Relaxed structures: WZn6

In WZn6, one W atom in 4 was replaced by Cr, Mo or Ta. All runs used one cell of 28 atoms, in which the atoms and the lattice relaxed.

WZn6 (Fm-3m), relaxed in HISS:
{"group": "Fm-3m", "cell": {"a": 7.66}, "sites": [["W", "4a", 0, 0, 0], ["Zn", "24d", 0, 0.25, 0.25]]}

Cr substituting for W in WZn6 (Fm-3m), 1 in 4, spin-polarized, relaxed in r2SCAN:
{"group": "Pm-3m", "cell": {"a": 7.591}, "sites": [["Cr", "1a", 0, 0, 0], ["W", "3c", 0, 0.5, 0.5], ["Zn", "12i", 0, 0.2503, 0.2503], ["Zn", "12j", 0.2494, 0.2494, 0.5]]}

Cr substituting for W in WZn6 (Fm-3m), 1 in 4, spin-polarized, relaxed in PBEsol:
{"group": "Pm-3m", "cell": {"a": 7.544}, "sites": [["Cr", "1a", 0, 0, 0], ["W", "3c", 0, 0.5, 0.5], ["Zn", "12i", 0, 0.2485, 0.2485], ["Zn", "12j", 0.249, 0.249, 0.5]]}

Cr substituting for W in WZn6 (Fm-3m), 1 in 4, spin-polarized, relaxed in HSE06:
{"group": "Pm-3m", "cell": {"a": 7.693}, "sites": [["Cr", "1a", 0, 0, 0], ["W", "3c", 0, 0.5, 0.5], ["Zn", "12i", 0, 0.2532, 0.2532], ["Zn", "12j", 0.2503, 0.2503, 0.5]]}

Cr substituting for W in WZn6 (Fm-3m), 1 in 4, spin-polarized, relaxed in HISS:
{"group": "Pm-3m", "cell": {"a": 7.667}, "sites": [["Cr", "1a", 0, 0, 0], ["W", "3c", 0, 0.5, 0.5], ["Zn", "12i", 0, 0.254, 0.254], ["Zn", "12j", 0.2505, 0.2505, 0.5]]}

Mo substituting for W in WZn6 (Fm-3m), 1 in 4, relaxed in r2SCAN:
{"group": "Pm-3m", "cell": {"a": 7.617}, "sites": [["Mo", "1a", 0, 0, 0], ["W", "3c", 0, 0.5, 0.5], ["Zn", "12i", 0, 0.2498, 0.2498], ["Zn", "12j", 0.25, 0.25, 0.5]]}

Mo substituting for W in WZn6 (Fm-3m), 1 in 4, relaxed in PBEsol:
{"group": "Pm-3m", "cell": {"a": 7.581}, "sites": [["Mo", "1a", 0, 0, 0], ["W", "3c", 0, 0.5, 0.5], ["Zn", "12i", 0, 0.2497, 0.2497], ["Zn", "12j", 0.25, 0.25, 0.5]]}

Mo substituting for W in WZn6 (Fm-3m), 1 in 4, relaxed in HSE06:
{"group": "Pm-3m", "cell": {"a": 7.694}, "sites": [["Mo", "1a", 0, 0, 0], ["W", "3c", 0, 0.5, 0.5], ["Zn", "12i", 0, 0.2496, 0.2496], ["Zn", "12j", 0.2501, 0.2501, 0.5]]}

Mo substituting for W in WZn6 (Fm-3m), 1 in 4, relaxed in HISS:
{"group": "Pm-3m", "cell": {"a": 7.66}, "sites": [["Mo", "1a", 0, 0, 0], ["W", "3c", 0, 0.5, 0.5], ["Zn", "12i", 0, 0.2496, 0.2496], ["Zn", "12j", 0.2502, 0.2502, 0.5]]}

Ta substituting for W in WZn6 (Fm-3m), 1 in 4, relaxed in r2SCAN:
{"group": "Pm-3m", "cell": {"a": 7.649}, "sites": [["Ta", "1a", 0, 0, 0], ["W", "3c", 0, 0.5, 0.5], ["Zn", "12i", 0, 0.2528, 0.2528], ["Zn", "12j", 0.2494, 0.2494, 0.5]]}

Ta substituting for W in WZn6 (Fm-3m), 1 in 4, relaxed in PBEsol:
{"group": "Pm-3m", "cell": {"a": 7.613}, "sites": [["Ta", "1a", 0, 0, 0], ["W", "3c", 0, 0.5, 0.5], ["Zn", "12i", 0, 0.2525, 0.2525], ["Zn", "12j", 0.2495, 0.2495, 0.5]]}

Ta substituting for W in WZn6 (Fm-3m), 1 in 4, relaxed in HSE06:
{"group": "Pm-3m", "cell": {"a": 7.732}, "sites": [["Ta", "1a", 0, 0, 0], ["W", "3c", 0, 0.5, 0.5], ["Zn", "12i", 0, 0.2534, 0.2534], ["Zn", "12j", 0.2495, 0.2495, 0.5]]}

Ta substituting for W in WZn6 (Fm-3m), 1 in 4, relaxed in HISS:
{"group": "Pm-3m", "cell": {"a": 7.7}, "sites": [["Ta", "1a", 0, 0, 0], ["W", "3c", 0, 0.5, 0.5], ["Zn", "12i", 0, 0.2537, 0.2537], ["Zn", "12j", 0.2496, 0.2496, 0.5]]}
